Relaxed surfaces of W2La5SrO13ZnCl5 (P-1)

Miller indices refer to the conventional cell with roughly a = 9.4 Å, b = 9.5 Å, c = 10.8 Å, alpha = 89.9°, beta = 90.2°, gamma = 119.8°. A slab's termination, or an adsorbate's site, needn't be the most stable one. Unless it was free, the lattice is the bulk crystal's, which may come from another functional.

A (100) slab (20 Cl, 20 La, 52 O, 4 Sr, 8 W and 4 Zn atoms), relaxed in r2SCAN+rVV10:
108
Lattice="9.4414 0 0 -0.0159 10.8423 0 0 0 31.3353" pbc="T T F"
Cl 1.939 1.862 7.394
Cl 7.829 2.998 7.367
Cl 2.389 6.758 7.658
Zn 0.339 3.438 8.083
La 3.514 9.455 8.606
La 3.397 4.088 8.731
O 5.399 0.056 8.933
Cl 8.17 6.66 8.92
O 5.293 2.585 8.971
O 5.284 5.509 9.031
O 5.327 8.051 8.975
Cl 0.56 9.714 9.108
O 1.117 4.26 9.494
La 7.033 4.097 10.117
La 7.097 9.379 10.101
W 4.839 1.326 10.273
W 4.782 6.795 10.29
O 3.322 0.122 10.373
O 3.259 7.987 10.411
O 3.374 2.599 10.61
O 3.292 5.562 10.612
La 1.045 6.579 10.654
Sr 1.204 1.339 10.869
O 5.775 0.059 11.415
O 5.823 2.53 11.444
O 5.68 5.488 11.516
O 5.732 7.938 11.469
O 8.586 2.742 11.714
O 8.554 5.207 11.742
O 8.537 8.152 11.715
O 8.514 10.614 11.765
Sr 3.643 9.417 12.414
La 3.688 4.208 12.53
O 1.444 8.147 12.627
O 1.459 5.23 12.675
O 1.451 10.638 12.804
O 1.535 2.798 12.862
W 0.031 3.918 12.935
W 0.04 9.393 12.906
La 7.226 6.673 13.018
La 7.141 1.241 13.053
Cl 4.099 1.319 13.743
O 3.726 6.519 13.805
Cl 6.089 3.965 14.215
Cl 6.012 9.237 14.219
O 8.892 2.681 14.301
O 8.948 5.152 14.304
O 8.964 8.129 14.293
O 8.877 10.587 14.343
La 1.438 6.652 14.716
La 1.296 1.219 14.884
Zn 4.612 7.444 15.146
Cl 2.815 9.305 15.308
Cl 2.814 3.915 15.39
Cl 6.747 6.634 15.945
Cl 6.747 1.244 16.027
Zn 4.949 3.105 16.189
La 8.265 9.33 16.451
La 8.123 3.898 16.619
O 0.598 2.42 17.042
O 0.613 5.397 17.032
O 0.669 7.869 17.034
O 0.669 10.804 16.992
Cl 3.549 1.312 17.117
Cl 3.472 6.585 17.12
O 5.835 4.03 17.531
Cl 5.462 9.231 17.592
La 2.336 3.877 18.317
La 2.421 9.308 18.283
W 0.08 1.156 18.429
W 0.089 6.632 18.4
O 8.027 7.751 18.473
O 8.095 10.754 18.531
O 8.118 2.403 18.708
O 8.102 5.319 18.66
La 5.873 6.342 18.806
Sr 5.918 1.132 18.922
O 1.024 2.397 19.62
O 1.008 5.343 19.594
O 0.975 7.807 19.621
O 1.032 10.778 19.57
O 3.881 5.062 19.82
O 3.83 2.611 19.866
O 3.738 8.019 19.892
O 3.787 10.491 19.92
Sr 8.357 9.211 20.467
La 8.516 3.971 20.681
O 6.269 4.988 20.724
O 6.188 7.951 20.725
O 6.303 2.563 20.924
W 4.779 3.754 21.045
O 6.239 10.428 20.962
W 4.722 9.224 21.062
La 2.465 1.17 21.234
La 2.529 6.452 21.219
O 8.444 6.29 21.841
Cl 9.002 0.835 22.228
O 4.277 5.04 22.305
O 4.234 2.499 22.36
Cl 1.391 3.89 22.415
O 4.268 7.964 22.365
O 4.163 10.494 22.402
La 6.164 6.462 22.605
La 6.048 1.094 22.729
Zn 9.222 7.111 23.252
Cl 7.173 3.791 23.677
Cl 7.623 8.687 23.941
Cl 1.733 7.551 23.968

A (100) slab (20 Cl, 20 La, 52 O, 4 Sr, 8 W and 4 Zn atoms), relaxed in r2SCAN+rVV10 with the first 74 atoms held:
108
Lattice="9.4414 0 0 -0.0159 10.8423 0 0 0 34.8642" pbc="T T F"
O 8.06 7.772 12.097
O 8.112 10.792 12.148
O 8.141 2.444 12.315
O 8.087 5.345 12.256
La 5.873 6.388 12.519
Sr 5.948 1.185 12.618
O 1.062 7.789 13.135
O 1.078 10.78 13.136
O 1.076 2.399 13.205
O 1.007 5.336 13.204
O 3.902 5.067 13.521
O 3.833 8.004 13.52
O 3.847 2.614 13.59
O 3.815 10.466 13.589
Sr 8.402 9.218 14.107
La 8.477 4.015 14.206
O 6.209 7.959 14.41
O 6.263 5.058 14.469
O 6.29 2.631 14.628
O 6.222 10.453 14.577
W 4.801 3.766 14.749
W 4.802 9.235 14.694
La 2.448 1.087 14.848
La 2.524 6.533 14.77
Cl 8.869 1.146 15.489
O 8.531 6.391 15.531
Cl 1.352 9.096 15.938
Cl 1.42 3.824 15.959
O 4.242 2.544 16.128
O 4.284 5.023 16.083
O 4.297 7.983 16.08
O 4.21 10.446 16.127
La 6.238 6.506 16.487
La 6.091 1.061 16.649
Zn 9.399 7.287 16.9
Cl 7.633 3.759 17.141
Cl 7.638 9.15 17.061
Cl 2.065 6.497 17.724
Cl 2.059 1.106 17.803
Zn 0.299 2.969 17.964
La 3.607 9.196 18.215
La 3.46 3.75 18.377
O 5.456 7.713 18.736
O 5.471 10.653 18.737
O 5.401 2.273 18.785
O 5.413 5.233 18.781
Cl 8.345 1.16 18.927
Cl 8.277 6.432 18.905
O 1.167 3.865 19.333
Cl 0.829 9.11 19.375
La 7.249 9.169 20.017
La 7.173 3.724 20.095
W 4.896 6.491 20.116
W 4.896 1.022 20.17
O 3.407 7.626 20.236
O 3.459 10.646 20.287
O 3.434 5.199 20.396
O 3.488 2.297 20.454
La 1.22 6.242 20.658
Sr 1.295 1.038 20.757
O 5.865 2.253 21.344
O 5.795 5.189 21.343
O 5.85 7.643 21.274
O 5.867 10.633 21.275
O 8.636 2.467 21.729
O 8.691 4.921 21.66
O 8.621 7.858 21.659
O 8.603 10.319 21.728
Sr 3.75 9.072 22.246
La 3.824 3.869 22.345
O 1.556 7.813 22.549
O 1.61 4.911 22.608
O 1.57 10.307 22.716
O 1.638 2.484 22.767
Cl 6.862 4.986 7.943
Cl 3.028 4.609 8.95
Zn 5.145 4.596 9.312
Cl 7.094 1.193 9.462
La 8.318 9.412 10.334
La 8.142 3.844 10.383
Cl 5.294 8.674 10.647
O 0.657 2.444 10.707
O 0.63 5.343 10.695
O 0.707 7.899 10.652
O 0.687 10.752 10.664
Cl 3.623 1.211 10.816
O 5.836 4.514 11.028
La 2.411 3.781 11.831
La 2.431 9.392 11.832
W 0.16 1.193 12.001
W 0.15 6.614 11.965
W 0.106 3.642 22.9
W 0.096 9.064 22.863
La 7.267 0.865 23.032
La 7.287 6.475 23.033
O 3.861 5.742 23.836
Cl 6.074 9.046 24.048
Cl 4.404 1.582 24.217
O 8.991 2.357 24.212
O 9.068 4.913 24.17
O 9.04 7.813 24.157
O 8.995 10.347 24.201
La 1.379 0.845 24.53
La 1.555 6.412 24.481
Cl 2.604 9.064 25.402
Zn 4.553 5.661 25.552
Cl 6.669 5.648 25.914
Cl 2.835 5.271 26.921

A (010) slab (20 Cl, 20 La, 52 O, 4 Sr, 8 W and 4 Zn atoms), relaxed in r2SCAN+rVV10:
108
Lattice="9.3762 0 0 0.1614 10.8411 0 0 0 31.3804" pbc="T T F"
Cl 7.549 6.639 6.923
Cl 7.018 1.403 7.525
Zn 9.462 6.825 7.956
La 5.943 4.046 8.53
La 6.097 9.633 8.51
O 4.342 8.102 8.817
Cl 9.044 9.177 8.803
O 4.19 0.185 8.879
O 4.143 2.726 8.891
O 4.227 5.578 8.855
Cl 1.269 1.406 9.046
Cl 8.702 4.078 9.268
O 1.175 6.41 9.298
La 2.303 4.237 9.979
W 4.796 6.874 10.143
Sr 2.455 9.551 10.074
W 4.645 1.423 10.207
O 6.372 8.088 10.349
O 6.238 0.155 10.418
O 6.257 5.619 10.412
O 6.165 2.634 10.475
La 8.375 1.435 10.869
La 8.593 6.775 10.945
O 3.739 2.679 11.348
O 3.821 5.589 11.329
O 3.867 0.19 11.416
O 3.991 8.022 11.409
O 0.845 2.91 11.753
O 1.029 8.241 11.848
O 0.941 10.723 11.759
O 0.998 5.329 11.85
La 5.856 9.562 12.306
La 5.528 4.132 12.375
O 8.025 8.309 12.739
O 7.902 2.876 12.778
O 7.99 5.352 12.788
O 8.002 10.774 12.784
Sr 2.381 1.421 13.036
W 9.398 4.059 12.981
W 9.504 9.54 12.964
La 2.521 6.666 13.096
Cl 5.493 6.871 13.848
Cl 5.347 1.477 13.858
O 3.631 4.271 13.885
Cl 3.483 9.498 14.114
O 0.54 2.899 14.384
O 0.659 5.356 14.364
O 0.662 8.297 14.378
O 0.645 10.761 14.367
La 8.286 6.847 14.945
La 8.108 1.412 14.969
Zn 4.377 3.334 15.303
Cl 6.68 4.171 15.325
Cl 6.74 9.449 15.361
Cl 2.804 1.56 16.019
Cl 2.864 6.837 16.055
Zn 5.167 7.674 16.078
La 1.257 4.161 16.435
La 1.435 9.596 16.411
O 8.899 0.247 17.013
O 8.881 2.711 17.002
O 8.884 5.653 17.017
O 9.004 8.109 16.996
Cl 6.06 1.51 17.266
Cl 4.051 4.138 17.533
O 5.913 6.737 17.495
Cl 4.197 9.531 17.522
La 7.023 4.342 18.284
Sr 7.163 9.587 18.345
W 0.04 1.468 18.416
W 0.145 6.949 18.399
O 1.542 0.234 18.596
O 1.519 2.699 18.641
O 1.553 5.657 18.593
O 1.642 8.132 18.603
La 4.016 6.876 19.005
La 3.688 1.447 19.075
O 8.515 2.767 19.532
O 8.546 5.68 19.53
O 8.603 0.285 19.621
O 8.698 8.099 19.627
O 5.553 2.987 19.971
O 5.805 8.329 20.033
O 5.676 10.818 19.965
O 5.723 5.419 20.052
La 0.951 4.233 20.436
La 1.169 9.574 20.511
O 3.379 8.375 20.905
O 3.145 0.012 20.963
O 3.172 2.92 21.032
O 3.286 5.389 20.969
W 4.748 4.134 21.237
W 4.898 9.585 21.173
Sr 7.089 1.457 21.306
La 7.241 6.772 21.402
O 8.369 4.598 22.082
Cl 0.842 6.93 22.113
Cl 8.274 9.603 22.334
O 5.317 5.43 22.525
O 5.4 8.282 22.489
O 5.354 10.823 22.502
Cl 0.5 1.831 22.577
O 5.202 2.906 22.564
La 3.447 1.375 22.87
La 3.601 6.963 22.85
Zn 0.081 4.184 23.425
Cl 2.525 9.605 23.856
Cl 1.995 4.37 24.457

A (1-10) slab (20 Cl, 20 La, 52 O, 4 Sr, 8 W and 4 Zn atoms), relaxed in r2SCAN+rVV10:
108
Lattice="9.4444 0 0 -0.1762 10.8409 0 0 0 34.9614" pbc="T T F"
Cl 1.691 3.987 8.684
Cl 2.171 9.382 9.434
Zn 9.289 3.913 9.781
Sr 3.401 1.246 10.275
La 3.323 6.813 10.363
O 5.243 2.824 10.742
O 5.136 5.348 10.731
O 5.105 8.168 10.777
Cl 7.974 9.412 10.812
O 5.159 10.722 10.79
Cl 0.391 6.5 10.885
Cl 0.62 1.358 11.02
O 8.194 3.75 11.152
La 7.073 1.502 11.882
La 6.87 6.738 11.909
W 4.643 4.009 12.027
W 4.611 9.52 12.051
O 3.052 5.283 12.192
O 3.136 2.837 12.269
O 3.058 8.187 12.271
O 3.055 10.646 12.312
La 0.841 9.474 12.563
La 0.807 4 12.75
O 5.465 5.289 13.246
O 5.514 8.237 13.242
O 5.567 2.824 13.252
O 5.458 10.717 13.301
O 8.491 0.119 13.534
O 8.373 7.987 13.532
O 8.361 5.523 13.629
O 8.432 2.56 13.673
La 3.564 1.331 14.139
La 3.444 6.71 14.094
O 1.438 0.091 14.434
O 1.432 2.56 14.514
O 1.297 7.954 14.46
O 1.331 5.493 14.575
W 9.284 6.787 14.742
W 9.415 1.289 14.775
La 6.938 9.481 14.859
La 7.055 4.004 15.13
Cl 3.954 4.036 15.629
Cl 3.844 9.318 15.64
Cl 5.909 1.34 15.999
Cl 5.797 6.741 15.968
O 8.827 0.079 16.068
O 8.922 2.579 16.136
O 8.786 5.492 16.147
O 8.629 7.925 16.07
La 1.222 4.152 16.776
Sr 1.075 9.38 16.791
Cl 2.601 1.334 17.096
Zn 4.024 7.553 17.348
O 2.407 6.644 17.383
Zn 5.114 3.16 17.613
O 6.731 4.069 17.578
Cl 6.537 9.379 17.866
Sr 8.063 1.333 18.171
La 7.916 6.561 18.186
O 0.352 5.221 18.814
O 0.217 8.134 18.825
O 0.509 2.788 18.892
O 0.311 10.634 18.894
Cl 3.342 3.972 18.994
Cl 3.229 9.373 18.963
Cl 5.294 1.395 19.321
Cl 5.185 6.677 19.332
La 2.083 6.709 19.831
La 2.2 1.232 20.102
W 9.299 3.926 20.219
W 9.167 9.424 20.186
O 7.807 5.22 20.387
O 7.707 8.153 20.447
O 7.842 2.759 20.502
O 7.7 10.622 20.527
La 5.575 9.382 20.822
La 5.695 4.003 20.867
O 0.777 5.19 21.332
O 0.706 8.153 21.289
O 0.766 2.727 21.43
O 0.647 10.594 21.427
O 3.624 2.476 21.719
O 3.674 5.424 21.716
O 3.571 7.889 21.71
O 3.504 10.837 21.661
La 8.331 6.713 22.212
La 8.298 1.239 22.399
O 6.083 0.067 22.649
O 6.08 2.526 22.69
O 6.003 7.876 22.693
O 6.086 5.43 22.769
W 4.528 1.193 22.911
W 4.496 6.704 22.934
La 2.268 3.975 23.053
La 2.065 9.211 23.079
O 0.945 6.963 23.81
Cl 8.518 9.355 23.942
Cl 1.165 1.301 24.15
Cl 8.748 4.213 24.076
O 4.033 2.545 24.185
O 4.002 5.365 24.23
O 3.895 7.889 24.22
O 3.803 10.832 24.171
La 5.815 3.9 24.598
Sr 5.737 9.467 24.686
Zn 9.294 6.8 25.18
Cl 6.967 1.331 25.528
Cl 7.447 6.726 26.277

A (01-1) slab (20 Cl, 20 La, 52 O, 4 Sr, 8 W and 4 Zn atoms), relaxed in r2SCAN+rVV10 with the first 39 atoms held:
108
Lattice="9.3762 0 0 -4.5297 13.5243 0 0 0 28.8322" pbc="T T F"
Cl 1.358 0.173 12.103
O 5.348 5.006 12.123
Cl 1.98 3.486 12.154
O 1.686 11.889 12.391
O 4.178 1.316 12.597
Cl 0.81 6.497 12.64
O 3.368 8.328 12.622
La 1.191 9.599 13.009
W 0.167 12.993 12.981
La 5.935 2.778 13.06
O -0.658 11.321 13.187
O 5.666 10.827 13.357
La 3.603 5.845 13.485
La 3.817 12.549 13.536
W 4.841 9.155 13.564
O 6.17 0.296 13.923
Cl -0.649 2.126 13.905
O 5.36 7.307 13.948
O 3.322 10.258 14.154
O 4.19 3.618 14.422
Cl 7.558 5.137 14.39
Cl -1.196 8.45 14.442
La 2.322 1.855 14.607
O -0.758 13.366 14.622
Zn 0.491 5.776 14.903
O -3.681 13.273 15.128
Sr -2.129 11.319 15.27
Cl 2.048 7.641 15.399
O 5.33 9.279 15.423
O 1.235 4.187 15.495
O 6.225 2.657 15.706
O 4.315 5.578 15.895
Cl 0.816 10.851 15.922
O 3.375 12.607 15.921
La 5.583 0.337 16.325
W 4.83 3.805 16.311
La 6.125 7.128 16.332
O 3.841 2.105 16.438
O 1.011 1.617 16.677
Cl 3.307 11.404 7.396
O -0.947 4.973 8.082
La 6.938 6.678 8.218
Zn 5.256 10.536 8.205
O 5.365 8.707 8.493
O -0.566 9.19 8.455
Cl -2.375 11.942 8.517
O 5.553 4.738 8.579
Sr 7.177 2.903 8.924
O 5.362 0.622 8.984
Cl 0.746 1.935 9.076
O 1.571 7.344 9.26
O 3.218 3.904 9.461
La 0.713 4.993 9.603
W 0.231 8.475 9.824
La 1.55 12.23 9.763
O -0.879 6.904 10.009
La 3.614 1.454 10.103
W 4.655 4.777 10.214
O 5.672 6.564 10.174
La 3.841 8.21 10.181
O 1.564 9.68 10.439
Cl 4.238 11.228 10.624
O 5.319 3.043 10.657
O -0.98 3.961 10.865
O 3.333 5.958 10.894
Cl 7.547 0.842 11.145
O -0.341 12.801 11.118
Sr -2.257 10.895 11.343
O -0.675 8.967 11.421
Zn -0.05 2.446 11.485
O 5.774 8.808 11.913
La -2.266 6.861 12.026
La -0.743 3.352 16.721
La 3.513 10.105 16.813
W 4.868 13.456 16.814
O 6.297 4.625 17.196
Cl -0.477 6.344 17.244
O 5.309 11.711 17.336
O 7.998 1.057 17.423
O 4.327 7.884 17.643
Cl -1.894 9.605 17.822
O -0.86 13.215 17.756
O 3.952 4.008 17.977
Sr 2.386 5.987 18.176
La 2.657 1.846 18.484
O 0.933 3.773 18.608
O 0.735 0.231 18.718
O 6.364 6.912 18.806
Cl 1.37 8.76 18.811
Zn -0.103 11.933 18.83
Cl 2.192 12.064 18.852
O 7.854 3.433 19.086
O 4.291 9.815 19.252
W 4.989 8.106 19.443
Cl 5.481 1.569 19.521
La 5.761 4.59 19.559
La -3.572 11.518 19.821
La -1.012 7.635 19.946
La 8.293 0.971 20.055
W -0.138 4.317 20.062
O 0.773 5.919 20.138
O 3.991 6.884 20.218
O -1.63 5.405 20.643
O 6.286 8.733 20.601
Cl -0.759 11.108 20.795
Cl 3.352 3.65 20.886
O 4.559 12.766 21.023
O 0.106 3.032 21.243
